Relaxed surfaces of GaLiTe2 (P-4m2)

Miller indices refer to the conventional cell with roughly a = 4.3 Å, c = 6.5 Å. A slab's termination, or an adsorbate's site, needn't be the most stable one. Unless it was free, the lattice is the bulk crystal's, which may come from another functional.

A (112) slab (7 Ga, 7 Li and 14 Te atoms), relaxed in r2SCAN+rVV10:
28
Lattice="5.9976 0 0 0 8.8236 0 0 0 27.5249" pbc="T T F"
Te 1.676 0.156 6.771
Te 1.307 4.771 7.126
Li 2.827 2.51 7.343
Ga 2.633 6.908 7.741
Li 0.197 0.404 9.07
Te 4.524 2.568 9.398
Ga 0.014 4.712 9.414
Te 4.616 6.973 9.407
Te 1.567 4.868 11.539
Te 1.486 0.545 11.556
Ga 3.032 2.673 11.572
Li 3.027 7.156 11.596
Te 4.535 2.833 13.722
Ga 0.039 0.67 13.762
Li 0.041 5.082 13.762
Te 4.535 7.331 13.803
Li 3.027 3.008 15.929
Te 1.486 0.795 15.968
Te 1.567 5.295 15.986
Ga 3.032 7.491 15.953
Te 4.616 3.191 18.118
Ga 0.014 5.451 18.111
Te 4.524 7.596 18.127
Li 0.197 0.936 18.455
Ga 2.633 3.256 19.783
Li 2.827 7.654 20.182
Te 1.307 5.393 20.398
Te 1.676 1.185 20.754

A (001) slab (4 Ga, 4 Li and 8 Te atoms), relaxed in r2SCAN+rVV10:
16
Lattice="5.9976 0 0 0 5.9976 0 0 0 27.2036" pbc="T T F"
Li 2.999 0 7.758
Te 4.658 1.659 8.782
Te 1.34 4.339 8.782
Ga 0 0 10.359
Ga 2.999 2.999 10.359
Te 1.527 1.472 11.933
Te 4.471 4.526 11.933
Li 0 2.999 13.548
Li 2.999 0 13.655
Te 4.526 1.527 15.27
Te 1.472 4.471 15.27
Ga 0 0 16.845
Ga 2.999 2.999 16.845
Te 1.659 1.34 18.421
Te 4.339 4.658 18.421
Li 0 2.999 19.446

A (113) slab (14 Ga, 14 Li and 28 Te atoms), relaxed in r2SCAN+rVV10 with the first 22 atoms held:
56
Lattice="11.481 0 0 -3.1331 11.5788 0 0 0 26.5185" pbc="T T F"
Te 7.979 0.606 11.111
Te 6.412 6.395 11.111
Ga 8.863 5.505 11.508
Ga 7.296 11.294 11.508
Te 0.616 1.72 11.905
Te -0.951 7.509 11.905
Li 3.122 0.845 12.384
Li 1.556 6.634 12.384
Te 4.846 2.865 12.862
Te 3.279 8.654 12.862
Ga 7.296 1.974 13.259
Ga 5.73 7.764 13.259
Te 8.964 3.979 13.657
Te 7.397 9.768 13.657
Li -0.011 3.104 14.135
Li -1.577 8.893 14.135
Te 1.713 5.123 14.613
Te 0.146 10.913 14.613
Ga 4.163 4.233 15.01
Ga 2.597 10.023 15.01
Te 7.397 0.448 15.408
Te 5.83 6.238 15.408
Te 1.303 2.108 7.563
Te -0.49 7.923 7.559
Li -1.477 10.941 7.742
Te 3.764 8.777 8.032
Te 5.498 3.044 8.127
Ga 1.834 7.292 8.527
Ga 3.584 1.577 8.631
Li 6.121 7.946 8.96
Li 7.865 2.297 9.076
Te 9.571 4.369 9.241
Te 7.91 10.017 9.283
Ga 0.399 3.293 9.777
Ga -1.206 8.999 9.811
Te 2.191 5.254 10.121
Te 0.615 11.015 10.136
Li 3.239 10.048 10.42
Li 4.8 4.297 10.472
Li 8.29 5.189 16.087
Li 6.717 11.045 16.052
Te 0.158 1.593 16.4
Te -1.432 7.359 16.379
Ga 2.696 0.806 16.747
Ga 1.154 6.537 16.702
Te 2.674 8.61 17.236
Te 4.167 2.892 17.276
Li 6.746 2.038 17.456
Li 5.189 7.633 17.56
Ga -2.344 9.299 17.888
Ga -0.595 3.526 17.987
Te 6.744 9.607 18.399
Te 8.469 3.824 18.47
Li 0.42 8.328 18.797
Te 1.095 5.245 18.954
Te -0.637 10.897 18.957

A (113) slab (14 Ga, 14 Li and 28 Te atoms), relaxed in r2SCAN+rVV10:
56
Lattice="5.9976 0 0 0 22.1648 0 0 0 26.5185" pbc="T T F"
Li 0.202 0.184 7.447
Te 4.221 1.888 7.536
Te 1.339 12.747 7.565
Te 4.618 6.073 8.038
Te 1.631 17.031 8.006
Ga 2.545 14.758 8.55
Ga 5.59 3.875 8.575
Li 5.902 8.223 9.057
Li 2.993 18.991 9.072
Te 4.301 10.378 9.258
Te 1.559 21.31 9.42
Ga 5.951 12.348 9.719
Ga 3.008 1.307 9.822
Te 1.592 3.529 10.186
Te 4.569 14.599 10.186
Li 0.22 16.796 10.329
Li 3.192 5.853 10.407
Te 1.531 7.892 11.128
Te 4.619 18.911 11.158
Ga 3.034 10.032 11.508
Ga 0.026 21.065 11.613
Te 4.579 1.082 11.905
Te 1.483 12.136 11.898
Li 0.054 3.329 12.424
Li 3.056 14.265 12.377
Te 4.484 5.451 12.816
Te 1.568 16.499 12.8
Ga 0.018 7.559 13.259
Ga 3.035 18.641 13.259
Te 4.484 9.666 13.702
Te 1.568 20.783 13.719
Li 3.056 0.853 14.142
Li 0.054 11.788 14.095
Te 1.483 2.982 14.62
Te 4.579 14.036 14.614
Ga 0.026 16.218 14.906
Ga 3.034 5.086 15.011
Te 1.531 7.225 15.391
Te 4.619 18.371 15.361
Li 3.192 9.264 16.111
Li 0.22 20.487 16.19
Te 4.569 0.518 16.332
Te 1.592 11.589 16.333
Ga 3.008 13.811 16.696
Ga 5.951 2.77 16.8
Te 1.559 15.973 17.098
Te 4.301 4.74 17.261
Li 2.993 18.291 17.446
Li 5.902 6.895 17.462
Ga 5.59 11.243 17.943
Ga 2.545 0.359 17.969
Te 4.618 9.044 18.48
Te 1.631 20.251 18.512
Te 1.339 2.371 18.953
Te 4.221 13.23 18.982
Li 0.202 14.934 19.072

A (112) slab (10 Ga, 10 Li and 20 Te atoms), relaxed in r2SCAN+rVV10 with the first 10 atoms held:
40
Lattice="5.9976 0 0 0 8.8236 0 0 0 34.1234" pbc="T T F"
Te 4.498 7.324 13.796
Te 1.499 0.801 15.928
Li 2.999 3.044 15.962
Te 1.499 5.286 15.996
Ga 2.999 7.455 15.962
Te 4.498 7.586 18.128
Li 0 1.005 18.161
Te 4.498 3.248 18.195
Ga 0 5.417 18.161
Te 1.499 5.548 20.327
Te 1.658 0.151 6.757
Te 1.277 4.765 7.128
Li 2.802 2.506 7.348
Ga 2.607 6.902 7.733
Li 0.172 0.404 9.054
Te 4.494 2.566 9.409
Ga 5.984 4.71 9.415
Te 4.589 6.972 9.4
Te 1.454 0.546 11.545
Te 1.54 4.869 11.541
Ga 3.003 2.672 11.585
Li 2.997 7.159 11.585
Te 4.509 2.828 13.737
Ga 0.009 0.661 13.752
Li 0.004 5.081 13.754
Te 1.51 1.22 20.387
Ga 3.008 3.388 20.371
Li 3.003 7.791 20.37
Ga 0.004 1.376 22.539
Li 5.995 5.713 22.538
Te 4.453 3.503 22.579
Te 4.539 8.003 22.583
Te 1.496 1.482 24.715
Te 1.591 5.901 24.724
Ga 2.985 8.163 24.708
Li 3.171 3.645 25.069
Ga 5.606 5.97 26.39
Li 5.801 1.543 26.775
Te 4.276 8.107 26.996
Te 4.657 3.898 27.367
